Relaxed structures from a DFT study of these cases:
- Mo(CO)6 adsorbed on a full inhibitor layer of butyl(dimethylamino)dimethylsilane (bound by SiMe2(nBu)(NMe2) + H* → SiC6H15* + C2H7N; 2.1 per nm²) on amorphous SiO2 with 4.1 OH per nm²
- the reaction Mo(CO)6 → Mo(CO)5* + CO at a full inhibitor layer of butyl(dimethylamino)dimethylsilane (bound by SiMe2(nBu)(NMe2) + H* → SiC6H15* + C2H7N; 2.1 per nm²) on amorphous SiO2 with 4.1 OH per nm²
- Mo(CO)6 adsorbed on a full inhibitor layer of butyl(dimethylamino)dimethylsilane (bound by SiMe2(nBu)(NMe2) + H* → SiC6H15* + C2H7N; 2.1 per nm²), less one molecule per cell, on amorphous SiO2 with 4.1 OH per nm²
- the reaction Mo(CO)6 → Mo(CO)5* + CO at a full inhibitor layer of butyl(dimethylamino)dimethylsilane (bound by SiMe2(nBu)(NMe2) + H* → SiC6H15* + C2H7N; 2.1 per nm²), less one molecule per cell, on amorphous SiO2 with 4.1 OH per nm²

They can include metastable forms and reference structures, such as a clean host or a free molecule. Learned potentials proposed many of the starting structures, and made any amorphous part.

A slab (C24H54MoO66Si32), relaxed in r2SCAN+rVV10 with the first 34 atoms held:
177
Lattice="12.0481 0 0 -0.1842 12.0409 0 0 0 32.5" pbc="T T F"
H 6.495 8.504 6
H 1.397 2.37 6.221
H 5.891 4.253 6.189
H 11.44 11.547 6.236
O 0.269 11.591 6.618
O 0.771 2.226 6.933
O 8.161 3.645 7.092
H 10.633 4.226 7.212
Si 6.606 3.958 7.436
Si 6.571 8.685 7.449
Si 0.771 0.764 7.654
O 7.192 10.182 7.744
H 2.94 4.14 7.884
Si 9.444 3.98 8.027
O 5.941 2.668 8.148
O 7.549 7.546 8.092
O 5.076 8.57 8.086
O 2.237 0.405 8.21
O 6.488 5.182 8.481
O 9.145 0.083 8.704
O 11.695 0.874 8.784
O 9.067 5.368 8.81
O 3.884 10.753 8.875
O 9.703 2.679 8.951
Si 7.654 6.183 8.968
Si 7.948 10.878 9.001
Si 3.326 0.06 9.347
Si 10.2 1.178 9.301
Si 4.285 9.267 9.312
O 8.806 9.659 9.647
O 2.968 8.441 9.835
O 6.863 11.426 10.101
O 5.329 9.28 10.562
O 2.308 11.819 10.685
Si 3.014 4.301 9.332
O 3.009 5.895 9.487
O 4.47 1.163 9.659
Si 5.364 2.514 9.668
O 4.381 3.745 9.989
O 1.796 3.609 10.149
O 7.3 6.464 10.514
Si 2.846 7.032 10.591
O 6.526 2.612 10.807
O 10.352 1.095 10.901
Si 9.182 9.466 11.216
O 1.404 6.822 11.307
O 11.717 3.29 11.54
O 10.668 10.002 11.46
O 4.121 7.048 11.607
Si 1.282 3.329 11.661
O 9 7.957 11.748
Si 7.098 11.497 11.707
O 9.041 3.168 11.755
Si 10.454 2.362 11.919
Si 4.971 8.41 11.926
O 7.977 0.856 12.039
Si 7.612 2.429 12.001
Si 7.658 7.064 11.962
Si 1.999 0.308 12.125
O 8.149 10.341 12.108
O 1.953 1.941 12.202
O 0.308 11.841 12.311
O 6.408 7.96 12.52
O 1.662 4.595 12.641
Si 11.432 10.609 12.744
O 5.854 11.36 12.732
Si 1.15 6.141 12.762
O 3.996 9.286 12.873
O 7.954 5.897 13.02
O 0.312 9.379 13.239
O 2.73 11.64 13.265
O 10.771 1.81 13.396
O 11.684 6.172 13.356
O 7.119 2.76 13.507
H 3.702 3.817 13.805
O 1.919 7.18 13.771
O 10.367 11.213 13.822
H 4.427 2.214 13.961
Si 3.367 10.314 13.961
H 7.866 10.178 14.247
Si 1.143 8.518 14.327
Si 5.956 11.316 14.389
Si 10.332 0.679 14.459
C 4.062 3.075 14.521
O 9.374 4.228 14.479
Si 8.575 5.644 14.49
O 8.791 0.987 14.82
O 9.634 6.845 14.849
Si 7.431 1.884 14.868
Si 11.234 6.6 14.882
H 5.474 8 14.908
O 2.274 9.524 14.884
O 7.124 10.296 14.852
O 4.546 10.767 14.95
O 6.274 0.758 14.982
H 2.171 2.137 14.985
H 4.916 3.512 15.044
H 4.495 6.525 15.041
H 10.118 4.154 15.09
O 0.005 7.944 15.341
H 1.997 4.573 15.377
C 2.968 2.685 15.502
O 7.398 5.571 15.587
C 5.064 7.269 15.606
O 11.252 0.789 15.772
O 11.566 5.414 15.916
H 7.378 3.772 16.036
O 7.362 2.812 16.179
C 2.357 3.909 16.173
H 3.369 2.002 16.26
H 4.37 7.8 16.264
H 10.47 9.763 16.365
H 8.058 8.345 16.486
Si 6.436 6.509 16.595
H 8.992 10.7 16.609
H 0.563 2.828 16.713
H 3.14 4.472 16.693
C 9.979 10.484 17.024
H 1.128 10.912 16.979
C 1.213 3.598 17.148
Si 11.005 12.025 17.232
H 5.346 4.465 17.296
H 2.024 6.766 17.254
C 7.562 7.809 17.297
Si 0.175 5.116 17.428
H 1.505 0.436 17.742
C 0.694 11.577 17.736
C 5.782 5.302 17.857
H 8.335 7.371 17.933
H 7.017 8.552 17.88
O 7.045 11.983 17.942
C 1.213 6.57 17.96
H 0.616 7.482 18.046
H 9.825 9.989 17.987
H 9.484 1.564 18.063
H 1.602 3.183 18.084
H 10.094 4.116 18.193
H 7.719 4.435 18.297
H 4.949 5.761 18.403
C 10.405 1.136 18.469
C 10.78 4.875 18.576
H 11.077 1.957 18.729
H 10.218 5.807 18.688
C 6.822 4.757 18.838
H 2.496 9.713 18.817
H 1.665 6.371 18.936
C 6.978 11.451 18.948
H 5.993 2.789 18.966
H 0.064 10.029 19.117
C 0.732 10.901 19.11
H 10.152 0.613 19.395
O 4.826 8.351 19.449
H 7.15 5.556 19.515
C 2.122 10.445 19.54
H 2.804 11.301 19.495
H 11.096 4.559 19.574
C 6.309 3.578 19.658
C 5.505 9.141 19.919
H 0.335 11.586 19.87
H 8.225 2.654 20.08
H 5.413 3.886 20.21
O 9.257 8.565 20.272
C 8.359 9.256 20.422
C 7.355 3.035 20.62
Mo 6.773 10.509 20.776
C 2.117 9.849 20.941
H 1.46 8.977 20.99
H 6.955 2.223 21.23
C 5.228 11.802 21.195
H 7.707 3.813 21.303
H 3.111 9.528 21.259
O 4.568 0.487 21.447
H 1.757 10.576 21.673
C 8.119 11.791 21.656
O 9.078 0.423 22.155
C 6.452 9.602 22.585
O 6.257 9.096 23.589

A slab (C24H54MoO66Si32), relaxed in r2SCAN+rVV10 with the first 34 atoms held:
177
Lattice="12.0481 0 0 -0.1842 12.0409 0 0 0 32.5" pbc="T T F"
H 6.495 8.504 6
H 1.397 2.37 6.221
H 5.891 4.253 6.189
H 11.44 11.547 6.236
O 0.269 11.591 6.618
O 0.771 2.226 6.933
O 8.161 3.645 7.092
H 10.633 4.226 7.212
Si 6.606 3.958 7.436
Si 6.571 8.685 7.449
Si 0.771 0.764 7.654
O 7.192 10.182 7.744
H 2.94 4.14 7.884
Si 9.444 3.98 8.027
O 5.941 2.668 8.148
O 7.549 7.546 8.092
O 5.076 8.57 8.086
O 2.237 0.405 8.21
O 6.488 5.182 8.481
O 9.145 0.083 8.704
O 11.695 0.874 8.784
O 9.067 5.368 8.81
O 3.884 10.753 8.875
O 9.703 2.679 8.951
Si 7.654 6.183 8.968
Si 7.948 10.878 9.001
Si 3.326 0.06 9.347
Si 10.2 1.178 9.301
Si 4.285 9.267 9.312
O 8.806 9.659 9.647
O 2.968 8.441 9.835
O 6.863 11.426 10.101
O 5.329 9.28 10.562
O 2.308 11.819 10.685
Si 3.016 4.303 9.332
O 3.016 5.897 9.488
O 4.472 1.162 9.659
Si 5.366 2.513 9.67
O 4.381 3.743 9.99
O 1.794 3.617 10.149
O 7.299 6.465 10.514
Si 2.844 7.032 10.591
O 6.528 2.611 10.811
O 10.352 1.089 10.901
Si 9.18 9.464 11.215
O 1.398 6.822 11.3
O 10.668 9.999 11.447
O 11.718 3.278 11.543
O 4.116 7.051 11.612
Si 1.281 3.333 11.66
O 8.997 7.956 11.749
Si 7.098 11.498 11.706
O 9.05 3.164 11.754
Si 10.457 2.35 11.927
Si 4.97 8.412 11.927
O 7.982 0.854 12.039
Si 7.621 2.428 12.001
Si 7.655 7.064 11.963
Si 1.997 0.314 12.122
O 8.145 10.338 12.107
O 1.961 1.947 12.197
O 0.302 11.854 12.3
O 6.405 7.959 12.522
O 1.645 4.6 12.641
Si 11.434 10.613 12.726
O 5.85 11.372 12.728
Si 1.136 6.147 12.756
O 3.999 9.294 12.872
O 7.947 5.896 13.023
O 0.332 9.393 13.211
O 11.669 6.189 13.348
O 2.723 11.647 13.264
O 10.769 1.8 13.407
O 7.147 2.761 13.511
H 4.54 2.564 13.741
H 3.85 4.187 13.671
O 1.91 7.184 13.763
O 10.36 11.202 13.802
Si 3.365 10.321 13.957
H 7.849 10.176 14.232
C 4.189 3.4 14.347
Si 1.142 8.529 14.312
Si 5.949 11.331 14.385
Si 10.337 0.658 14.465
O 9.375 4.249 14.494
Si 8.567 5.66 14.496
H 2.282 2.468 14.744
O 8.797 0.974 14.834
O 9.618 6.87 14.845
O 7.114 10.307 14.843
Si 7.444 1.883 14.873
H 5.049 3.788 14.898
Si 11.219 6.627 14.872
O 2.276 9.526 14.878
O 4.539 10.783 14.948
O 6.268 0.773 14.979
H 5.398 7.955 14.958
H 10.115 4.183 15.112
H 4.46 6.453 15.061
C 3.086 2.967 15.298
H 2.11 4.859 15.335
O -0.011 7.974 15.318
O 7.391 5.587 15.594
C 5.005 7.2 15.643
O 11.265 0.718 15.777
O 11.556 5.453 15.918
H 3.482 2.222 15.995
H 7.4 3.768 16.048
C 2.487 4.135 16.07
O 7.375 2.808 16.186
H 4.294 7.703 16.305
H 10.348 9.676 16.269
H 8.914 10.672 16.55
H 0.751 2.945 16.596
H 3.276 4.661 16.618
Si 6.407 6.478 16.621
H 7.783 8.514 16.555
H 1.033 10.616 16.83
C 9.894 10.403 16.947
C 1.369 3.736 17.044
H 1.994 0.945 17.071
H 1.986 6.928 17.207
Si 11.007 11.872 17.194
C 7.46 7.826 17.338
H 5.439 4.374 17.387
Si 0.245 5.171 17.397
H 3.482 11.218 17.589
C 0.663 11.257 17.639
H 4.38 1.56 17.843
H 8.349 7.426 17.831
C 5.853 5.247 17.909
C 1.206 6.674 17.929
H 9.731 9.894 17.902
C 1.868 0.306 17.951
H 1.791 3.308 17.958
H 0.566 7.551 18.051
H 6.899 8.411 18.071
O 7.211 11.793 18.109
H 9.571 1.414 18.166
H 10.27 4.003 18.207
H 7.88 4.554 18.264
C 3.052 11.836 18.386
C 10.527 0.994 18.488
H 5.025 5.668 18.492
H 0.544 10.593 18.508
C 10.917 4.795 18.59
C 4.174 0.945 18.723
H 1.478 0.961 18.741
H 11.217 1.823 18.662
C 6.978 4.786 18.844
H 10.297 5.68 18.761
H 1.695 6.478 18.888
H 6.374 2.742 18.966
H 5.135 0.593 19.096
C 7.173 11.315 19.143
H 2.929 11.18 19.257
H 10.372 0.49 19.446
H 3.743 1.592 19.492
H 7.259 5.606 19.516
H 11.298 4.469 19.561
C 6.611 3.554 19.662
O 4.748 8.512 19.903
H 8.63 2.862 20.056
H 5.693 3.755 20.227
O 9.319 8.3 20.26
C 5.574 9.198 20.293
C 8.499 9.059 20.498
C 7.721 3.117 20.607
Mo 7.058 10.429 21.006
H 7.428 2.242 21.191
H 7.977 3.911 21.314
C 5.644 11.791 21.623
C 8.538 11.661 21.724
O 5.055 0.495 22.008
O 9.545 0.293 22.138
C 6.913 9.531 22.842
O 6.833 9.021 23.86

A slab (C24H54MoO66Si32), relaxed in r2SCAN+rVV10 with the first 34 atoms held:
177
Lattice="12.0481 0 0 -0.1842 12.0409 0 0 0 32.5" pbc="T T F"
H 6.495 8.504 6
H 1.397 2.37 6.221
H 5.891 4.253 6.189
H 11.44 11.547 6.236
O 0.269 11.591 6.618
O 0.771 2.226 6.933
O 8.161 3.645 7.092
H 10.633 4.226 7.212
Si 6.606 3.958 7.436
Si 6.571 8.685 7.449
Si 0.771 0.764 7.654
O 7.192 10.182 7.744
H 2.94 4.14 7.884
Si 9.444 3.98 8.027
O 5.941 2.668 8.148
O 7.549 7.546 8.092
O 5.076 8.57 8.086
O 2.237 0.405 8.21
O 6.488 5.182 8.481
O 9.145 0.083 8.704
O 11.695 0.874 8.784
O 9.067 5.368 8.81
O 3.884 10.753 8.875
O 9.703 2.679 8.951
Si 7.654 6.183 8.968
Si 7.948 10.878 9.001
Si 3.326 0.06 9.347
Si 10.2 1.178 9.301
Si 4.285 9.267 9.312
O 8.806 9.659 9.647
O 2.968 8.441 9.835
O 6.863 11.426 10.101
O 5.329 9.28 10.562
O 2.308 11.819 10.685
Si 3.01 4.297 9.332
O 3.01 5.893 9.472
O 4.47 1.163 9.659
Si 5.361 2.515 9.663
O 4.378 3.744 9.988
O 1.798 3.603 10.157
O 7.317 6.455 10.521
Si 2.854 7.026 10.58
O 6.534 2.622 10.784
O 10.348 1.096 10.903
Si 9.184 9.475 11.218
O 1.411 6.812 11.293
O 10.667 10.016 11.477
O 11.728 3.277 11.561
O 4.133 7.036 11.591
Si 1.294 3.321 11.673
O 9.008 7.966 11.749
Si 7.093 11.499 11.704
O 9.041 3.168 11.757
Si 10.452 2.359 11.928
Si 4.977 8.399 11.92
O 7.953 0.866 12.047
Si 7.603 2.442 11.99
Si 7.675 7.064 11.967
Si 2.001 0.298 12.132
O 8.152 10.353 12.107
O 1.968 1.934 12.219
O 0.308 11.84 12.336
O 6.417 7.954 12.512
O 1.685 4.59 12.645
Si 1.161 6.135 12.749
O 5.839 11.341 12.713
Si 11.413 10.621 12.774
O 3.995 9.261 12.871
O 7.988 5.914 13.041
O 11.688 6.171 13.326
O 0.27 9.386 13.299
O 2.732 11.612 13.257
O 10.748 1.812 13.411
O 7.072 2.802 13.476
O 1.918 7.184 13.755
O 10.337 11.234 13.839
Si 3.366 10.288 13.958
Si 1.136 8.504 14.345
H 7.901 10.278 14.297
Si 5.935 11.334 14.368
Si 10.271 0.698 14.475
O 9.348 4.182 14.496
Si 8.591 5.621 14.512
O 8.721 1.016 14.794
Si 7.362 1.918 14.837
H 5.538 8.03 14.844
O 6.197 0.797 14.913
H 3.659 1.982 14.946
H 4.571 6.544 14.904
Si 11.283 6.537 14.881
O 9.683 6.774 14.912
O 2.276 9.508 14.889
O 7.124 10.355 14.863
O 4.546 10.747 14.945
H 1.963 3.666 15.07
H 10.123 4.096 15.067
O 0.028 7.888 15.367
C 5.095 7.288 15.51
H 2.229 1.233 15.629
O 7.403 5.571 15.599
O 11.137 0.811 15.82
C 3.022 1.961 15.836
O 11.693 5.306 15.833
C 2.375 3.333 16.028
H 7.307 3.795 16.022
H 4.359 7.804 16.131
O 7.249 2.834 16.151
H 3.15 4.062 16.296
H 10.328 9.764 16.357
H 7.997 8.416 16.475
H 1.131 11.347 16.546
Si 6.424 6.538 16.561
H 8.891 10.736 16.692
H 0.499 2.604 16.804
H 2.396 6.414 16.779
H 4.169 0.467 16.915
C 3.855 1.507 17.029
H 4.761 2.112 17.118
C 1.258 3.345 17.081
C 9.889 10.482 17.056
H 5.19 4.582 17.314
Si 0.428 4.996 17.284
C 7.527 7.846 17.277
Si 10.962 11.992 17.253
C 0.689 11.478 17.541
C 1.696 6.317 17.613
O 7.204 0.15 17.809
C 5.704 5.395 17.843
H 1.249 7.296 17.792
H 8.318 7.421 17.9
H 6.963 8.559 17.882
H 0.326 9.374 17.875
H 1.433 0.258 18.002
H 3.299 1.588 17.966
H 9.766 9.965 18.012
H 1.645 3.037 18.061
H 9.528 1.548 18.203
H 7.504 4.287 18.325
H 10.357 4.273 18.348
H 1.939 9.891 18.306
C 0.886 10.191 18.347
H 4.915 5.944 18.374
H 2.281 6.05 18.499
C 10.455 1.089 18.559
C 11.147 4.99 18.588
H 10.684 5.978 18.671
O 4.269 8.723 18.72
H 11.157 1.889 18.804
C 6.693 11.663 18.765
C 6.69 4.8 18.851
H 5.54 3.028 19.21
C 4.891 9.458 19.335
H 7.161 5.602 19.433
H 10.233 0.551 19.484
H 11.543 4.729 19.573
C 6.026 3.812 19.802
C 0.463 10.303 19.807
H 11.445 10.55 19.865
H 0.174 8.184 20.161
H 7.763 2.6 20.264
H 5.224 4.324 20.346
H 0.993 11.144 20.27
O 8.508 8.697 20.438
C 7.608 9.401 20.425
Mo 6.035 10.718 20.478
C 4.696 0.06 20.584
H 1.79 8.762 20.557
C 0.729 9.023 20.588
O 3.855 0.828 20.652
C 7.002 3.187 20.786
H 7.522 3.951 21.369
H 6.492 2.529 21.491
H 0.436 9.117 21.635
C 7.244 11.871 21.679
C 5.295 9.788 22.148
O 8.132 0.406 22.369
O 4.864 9.271 23.07

A slab (C18H54O60Si32), relaxed in r2SCAN+rVV10 with the first 34 atoms held:
164
Lattice="12.0481 0 0 -0.1842 12.0409 0 0 0 30" pbc="T T F"
H 6.495 8.504 6
H 1.397 2.37 6.221
H 5.891 4.253 6.189
H 11.44 11.547 6.235
O 0.269 11.591 6.618
O 0.771 2.226 6.933
O 8.161 3.645 7.092
H 10.633 4.226 7.212
Si 6.606 3.958 7.436
Si 6.571 8.685 7.449
Si 0.771 0.764 7.654
O 7.192 10.182 7.744
H 2.94 4.14 7.884
Si 9.444 3.98 8.027
O 5.941 2.668 8.148
O 7.549 7.546 8.092
O 5.076 8.57 8.086
O 2.237 0.405 8.21
O 6.488 5.182 8.481
O 9.145 0.083 8.704
O 11.695 0.874 8.784
O 9.067 5.368 8.81
O 3.884 10.753 8.875
O 9.703 2.679 8.951
Si 7.654 6.183 8.968
Si 7.948 10.878 9.001
Si 3.326 0.06 9.346
Si 10.2 1.178 9.301
Si 4.285 9.267 9.312
O 8.806 9.659 9.647
O 2.968 8.441 9.835
O 6.863 11.426 10.101
O 5.329 9.28 10.562
O 2.308 11.819 10.685
Si 3.012 4.299 9.33
O 3.006 5.893 9.48
O 4.47 1.164 9.659
Si 5.362 2.514 9.666
O 4.379 3.745 9.989
O 1.795 3.601 10.143
O 7.305 6.459 10.518
Si 2.844 7.029 10.584
O 6.527 2.616 10.8
O 10.35 1.094 10.901
Si 9.179 9.469 11.219
O 1.396 6.82 11.29
O 11.716 3.285 11.535
O 10.662 10.007 11.48
O 4.12 7.041 11.599
O 9.039 3.173 11.749
Si 1.28 3.324 11.655
O 8.997 7.96 11.749
Si 7.098 11.501 11.706
Si 10.449 2.363 11.918
Si 4.969 8.404 11.92
O 7.975 0.862 12.036
Si 7.611 2.435 11.995
Si 7.657 7.066 11.966
Si 1.997 0.304 12.127
O 8.147 10.347 12.11
O 1.95 1.937 12.203
O 0.308 11.835 12.325
O 6.404 7.959 12.52
O 1.658 4.594 12.628
Si 1.144 6.139 12.744
O 5.853 11.366 12.73
Si 11.419 10.615 12.769
O 3.992 9.282 12.86
O 7.949 5.914 13.042
O 11.679 6.173 13.341
O 0.281 9.381 13.286
O 2.728 11.634 13.267
O 10.755 1.822 13.4
O 7.109 2.772 13.494
H 3.729 3.932 13.741
O 1.921 7.178 13.746
O 10.36 11.234 13.847
H 4.511 2.356 13.864
Si 3.37 10.304 13.953
Si 1.147 8.502 14.334
H 7.903 10.24 14.29
C 4.122 3.193 14.442
Si 5.956 11.326 14.387
Si 10.31 0.703 14.476
O 9.327 4.235 14.514
Si 8.561 5.67 14.518
O 8.764 1.003 14.817
Si 7.406 1.901 14.861
H 2.278 2.17 14.901
Si 11.243 6.574 14.878
O 9.647 6.849 14.868
O 2.287 9.504 14.878
O 7.132 10.322 14.864
O 4.55 10.756 14.94
O 6.25 0.772 14.975
H 4.964 3.652 14.965
H 5.438 8.001 14.955
H 10.096 4.161 15.094
H 4.472 6.519 15.084
H 2.003 4.593 15.331
C 3.052 2.745 15.423
O 0.04 7.892 15.362
O 7.39 5.631 15.622
C 5.028 7.269 15.653
O 11.208 0.847 15.795
O 11.563 5.352 15.873
H 7.369 3.784 16.045
C 2.386 3.927 16.115
H 3.486 2.067 16.168
O 7.315 2.825 16.173
H 10.665 9.744 16.248
H 1.479 11.546 16.211
H 4.323 7.798 16.301
H 0.642 2.748 16.602
Si 6.403 6.523 16.648
H 3.139 4.512 16.656
H 7.797 8.554 16.685
H 9.276 10.615 16.907
C 1.249 3.536 17.066
C 10.338 10.397 17.059
C 1.112 11.7 17.232
Si 11.316 11.98 17.164
H 5.33 4.445 17.328
H 3.533 10.392 17.262
Si 0.129 4.983 17.386
H 1.895 6.713 17.354
C 7.457 7.836 17.434
H 1.766 0.592 17.569
H 1.203 9.595 17.703
C 5.774 5.278 17.888
H 8.337 7.409 17.921
H 1.648 3.114 17.995
H 10.086 3.816 18.003
C 1.082 6.444 18.034
H 10.424 9.832 17.991
C 1.572 10.54 18.119
H 0.45 7.326 18.16
H 6.892 8.391 18.187
H 7.729 4.426 18.265
C 3.089 10.465 18.259
C 10.698 4.606 18.448
H 9.85 1.171 18.526
H 4.951 5.725 18.462
C 10.908 0.918 18.632
H 10.069 5.494 18.553
H 3.227 8.345 18.692
H 3.452 11.408 18.684
H 11.469 1.846 18.751
C 6.845 4.732 18.836
H 6.052 2.751 18.964
H 1.526 6.207 19.005
C 3.552 9.297 19.119
H 1.125 10.623 19.12
H 4.64 9.272 19.206
H 10.976 4.278 19.452
H 7.184 5.527 19.512
H 11.019 0.341 19.554
C 6.377 3.535 19.655
H 8.34 2.686 19.994
H 3.139 9.36 20.129
H 5.496 3.82 20.242
C 7.466 2.997 20.572
H 7.123 2.135 21.147
H 7.798 3.76 21.281

A slab (C24H54MoO66Si32), relaxed in r2SCAN+rVV10 with the first 34 atoms held:
177
Lattice="12.0481 0 0 -0.1842 12.0409 0 0 0 32.5" pbc="T T F"
H 6.495 8.504 6
H 1.397 2.37 6.221
H 5.891 4.253 6.189
H 11.44 11.547 6.236
O 0.269 11.591 6.618
O 0.771 2.226 6.933
O 8.161 3.645 7.092
H 10.633 4.226 7.212
Si 6.606 3.958 7.436
Si 6.571 8.685 7.449
Si 0.771 0.764 7.654
O 7.192 10.182 7.744
H 2.94 4.14 7.884
Si 9.444 3.98 8.027
O 5.941 2.668 8.148
O 7.549 7.546 8.092
O 5.076 8.57 8.086
O 2.237 0.405 8.21
O 6.488 5.182 8.481
O 9.145 0.083 8.704
O 11.695 0.874 8.784
O 9.067 5.368 8.81
O 3.884 10.753 8.875
O 9.703 2.679 8.951
Si 7.654 6.183 8.968
Si 7.948 10.878 9.001
Si 3.326 0.06 9.347
Si 10.2 1.178 9.301
Si 4.285 9.267 9.312
O 8.806 9.659 9.647
O 2.968 8.441 9.835
O 6.863 11.426 10.101
O 5.329 9.28 10.562
O 2.308 11.819 10.685
Si 3.024 4.291 9.323
O 3.062 5.888 9.429
O 4.475 1.156 9.656
Si 5.364 2.507 9.664
O 4.382 3.733 9.998
O 1.8 3.599 10.13
O 7.304 6.448 10.523
Si 2.863 7.01 10.539
O 6.537 2.602 10.79
O 10.328 1.092 10.907
O 1.394 6.768 11.181
Si 9.165 9.461 11.228
O 11.718 3.262 11.522
O 10.63 10.023 11.536
Si 1.285 3.311 11.642
O 4.126 7.026 11.568
Si 7.08 11.497 11.702
O 9.029 3.17 11.778
O 8.974 7.952 11.758
Si 10.444 2.36 11.924
Si 4.957 8.395 11.913
Si 7.597 2.434 12.004
Si 7.632 7.054 11.979
Si 1.988 0.286 12.134
O 7.944 0.855 12.089
O 8.121 10.336 12.109
O 1.951 1.924 12.199
O 0.292 11.832 12.347
O 6.387 7.96 12.527
O 1.666 4.589 12.596
Si 1.141 6.136 12.652
O 5.809 11.332 12.683
Si 11.37 10.649 12.831
O 3.97 9.255 12.85
O 7.88 5.908 13.078
O 11.667 6.164 13.209
O 2.714 11.601 13.268
O 10.73 1.866 13.427
O 0.19 9.409 13.396
O 7.049 2.798 13.486
H 5.102 4.311 13.53
O 1.9 7.219 13.613
H 3.881 5.564 13.733
O 10.309 11.312 13.888
Si 3.355 10.27 13.955
H 7.85 10.19 14.128
H 3.091 3.151 14.325
C 4.473 4.818 14.262
Si 1.125 8.475 14.33
Si 5.936 11.299 14.333
Si 10.283 0.777 14.535
Si 8.47 5.75 14.58
Si 7.322 1.921 14.84
O 9.037 4.227 14.751
Si 11.252 6.489 14.765
O 9.679 6.832 14.759
O 7.187 10.393 14.799
O 6.202 0.763 14.886
O 8.745 1.152 14.907
H 5.134 5.356 14.944
O 2.288 9.454 14.873
O 4.562 10.705 14.92
C 3.587 3.838 15.018
H 9.931 4.176 15.121
H 1.982 5.22 15.186
O 0.092 7.732 15.345
H 5.401 8.211 15.552
H 4.211 3.215 15.666
O 11.493 5.176 15.653
O 7.376 5.993 15.727
O 11.191 0.917 15.849
H 1.205 2.819 15.921
C 2.528 4.548 15.855
H 0.535 10.68 16.029
O 6.955 2.775 16.197
H 7.267 3.69 16.24
H 8.468 8.979 16.299
O 3.223 0.691 16.387
C 1.538 3.625 16.587
H 3.02 5.205 16.58
H 4.577 7.061 16.612
C 5.376 7.805 16.566
H 11.169 9.781 16.56
C 4.108 1.17 16.936
C -0.107 10.483 16.895
Si 7.023 7.057 16.979
Si 0.053 4.621 17.113
C 8.38 8.316 17.16
H 5.12 8.624 17.241
Si 11.352 0.089 17.302
H 10.272 2.927 17.291
H 9.344 7.826 17.322
H 8.823 11.406 17.293
H 2.023 3.141 17.437
H 1.227 8.95 17.638
H 1.362 6.636 17.728
H 9.787 4.539 17.829
C 10.598 3.802 17.858
H 8.169 8.938 18.033
C 0.738 9.857 18.009
C 6.155 12.005 18.002
C 9.447 11.977 17.985
H 9.167 0.916 18.119
H 1.463 1.009 18.058
Mo 5.648 1.883 18.08
O 6.35 10.877 18.074
C 0.567 6.044 18.185
H 6.565 5.048 18.325
H 1.55 10.541 18.281
H 11.78 6.714 18.401
C 0.448 0.993 18.453
C 4.609 3.594 18.463
C 6.973 6.041 18.544
H 0.147 2.014 18.667
O 3.925 4.444 18.824
H 10.718 3.508 18.901
H 8.003 5.868 18.885
H 9.426 11.46 18.947
H 11.202 8.791 19.001
H 0.945 5.664 19.138
C 7.179 2.464 19.315
C -0.056 9.506 19.263
H 0.481 0.456 19.404
H 5.118 6.788 19.355
C 4.677 1.232 19.627
H 11.47 10.394 19.634
C 6.162 6.689 19.67
H 6.517 7.713 19.85
H 1.366 8.061 20.034
O 8.005 2.747 20.056
C 0.825 8.948 20.371
O 4.08 0.845 20.536
H 1.567 9.687 20.68
H 5.908 4.874 20.789
C 6.212 5.909 20.979
H 7.249 5.858 21.328
H 0.242 8.671 21.251
H 4.281 6.535 21.732
C 5.324 6.515 22.056
H 5.619 7.543 22.279
H 5.373 5.945 22.985
C 11.46 3.44 24.371
O 10.47 3.728 24.822
